Relaxed surfaces of Zn2AuGaTe4 (I-42m)

Miller indices refer to the conventional cell with roughly a = 6.2 Å, c = 12.3 Å. A slab's termination, or an adsorbate's site, needn't be the most stable one. Unless it was free, the lattice is the bulk crystal's, which may come from another functional.

A (110) slab (3 Au, 3 Ga, 12 Te and 6 Zn atoms), relaxed in r2SCAN with the first 8 atoms held:
24
Lattice="7.5128 0 0 -2.4087 7.1162 0 0 0 25.2619" pbc="T T F"
Au 0 0 11.509
Te 0.046 2.729 11.509
Ga 2.552 3.558 11.509
Te 2.534 6.198 11.509
Te 3.814 2.653 13.643
Zn 3.756 0 13.698
Zn -1.204 3.558 13.698
Te -1.146 6.211 13.753
Te -0.125 2.683 6.987
Te 2.523 6.374 6.987
Au 2.147 3.849 7.732
Ga 7.161 0.252 7.756
Zn -1.154 3.511 9.265
Te -1.093 6.173 9.29
Zn 1.408 7.084 9.265
Te 3.849 2.628 9.425
Te 0.088 2.685 15.844
Te 2.589 6.172 15.844
Ga 7.44 0.052 15.872
Au 3.104 3.162 16.178
Zn 3.436 0.443 17.412
Zn 5.786 3.719 17.412
Te -1.258 6.291 18.016
Te 3.812 2.654 18.685

A (102) slab (5 Au, 5 Ga, 20 Te and 10 Zn atoms), relaxed in r2SCAN:
40
Lattice="6.1924 0 0 0 17.3914 0 0 0 23.0484" pbc="T T F"
Te 1.739 8.548 6.648
Te 1.437 4.381 6.939
Te 1.422 17.019 7.018
Te 1.492 12.728 7.284
Au 2.479 2.023 7.528
Zn 2.79 6.398 7.747
Zn 2.69 14.968 7.94
Ga 2.592 10.501 8.082
Te 4.732 2.044 9.125
Zn 0.067 4.231 9.143
Au 0.834 8.687 9.176
Ga 0.074 17.294 9.225
Te 4.843 6.504 9.359
Zn 6.142 12.841 9.431
Te 4.764 15.077 9.43
Te 4.72 10.599 9.554
Zn 3.25 2.032 11.277
Te 1.722 4.227 11.349
Te 1.529 17.37 11.449
Ga 3.331 6.367 11.524
Au 2.947 15.063 11.524
Te 1.529 12.756 11.6
Te 1.722 8.507 11.7
Zn 3.25 10.702 11.772
Te 4.72 2.135 13.494
Te 4.764 15.048 13.619
Zn 6.142 17.285 13.617
Te 4.843 6.23 13.689
Ga 0.074 12.831 13.824
Au 0.834 4.047 13.873
Zn 0.067 8.503 13.906
Te 4.732 10.69 13.923
Ga 2.592 2.233 14.966
Zn 2.69 15.158 15.109
Zn 2.79 6.336 15.302
Au 2.479 10.711 15.52
Te 1.492 0.006 15.765
Te 1.422 13.107 16.031
Te 1.437 8.353 16.109
Te 1.739 4.186 16.401

A (101) slab (6 Au, 6 Ga, 24 Te and 12 Zn atoms), relaxed in r2SCAN:
48
Lattice="6.1924 0 0 0 13.6903 0 0 0 30.8282" pbc="T T F"
Te 1.477 4.935 7.706
Te 4.381 11.439 7.705
Au 6.162 13.215 8.132
Zn 2.845 3.341 9.042
Te 4.565 7.449 9.092
Zn 5.778 9.721 9.115
Te 1.81 0.839 9.33
Ga 0.114 5.591 9.773
Ga 3.174 12.315 9.885
Te 4.886 3.435 10.561
Te 1.666 10.23 10.566
Zn 3.167 8.079 11.226
Zn 0.072 1.274 11.32
Te 1.496 6.186 11.952
Te 4.657 12.976 11.967
Au 3.11 4.073 12.5
Au 0.026 10.836 12.65
Te 1.563 1.974 13.394
Te 4.616 8.762 13.354
Zn 3.125 13.623 14.048
Zn 0.013 6.759 14.068
Te 4.671 4.7 14.732
Te 1.621 11.555 14.763
Ga 0.011 2.666 15.425
Ga 3.107 9.467 15.403
Te 4.717 0.577 16.065
Te 1.575 7.432 16.096
Zn 3.109 5.373 16.76
Zn 0.029 12.2 16.781
Te 4.659 10.159 17.434
Te 1.519 3.37 17.474
Au 3.122 1.297 18.178
Au 0.014 8.06 18.328
Te 4.592 5.947 18.876
Te 1.561 12.846 18.861
Zn 3.168 10.858 19.508
Zn 0.071 4.053 19.602
Te 4.762 1.902 20.263
Te 1.79 8.697 20.267
Ga 0.078 13.508 20.944
Ga 3.211 6.542 21.055
Te 4.906 11.293 21.498
Zn 2.682 2.411 21.713
Te 1.469 4.683 21.736
Zn 5.941 8.792 21.786
Au 3.066 12.608 22.696
Te 1.285 0.694 23.124
Te 4.573 7.198 23.122

A (001) slab (3 Au, 3 Ga, 12 Te and 6 Zn atoms), relaxed in r2SCAN:
24
Lattice="6.1924 0 0 0 6.1924 0 0 0 32.5746" pbc="T T F"
Te 4.345 1.479 8.547
Te 1.847 4.713 8.547
Zn 0 3.096 8.587
Au 0 0 9.956
Ga 3.096 3.096 10.249
Te 1.538 1.565 11.729
Te 4.655 4.627 11.729
Zn 3.096 0 13.216
Zn 0 3.096 13.251
Te 4.675 1.508 14.734
Te 1.517 4.684 14.734
Ga 0 0 16.287
Au 3.096 3.096 16.287
Te 1.517 1.508 17.84
Te 4.675 4.684 17.84
Zn 0 3.096 19.324
Zn 3.096 0 19.358
Te 4.655 1.565 20.846
Te 1.538 4.627 20.846
Ga 3.096 3.096 22.325
Au 0 0 22.619
Te 1.847 1.479 24.028
Zn 0 3.096 23.988
Te 4.345 4.713 24.028
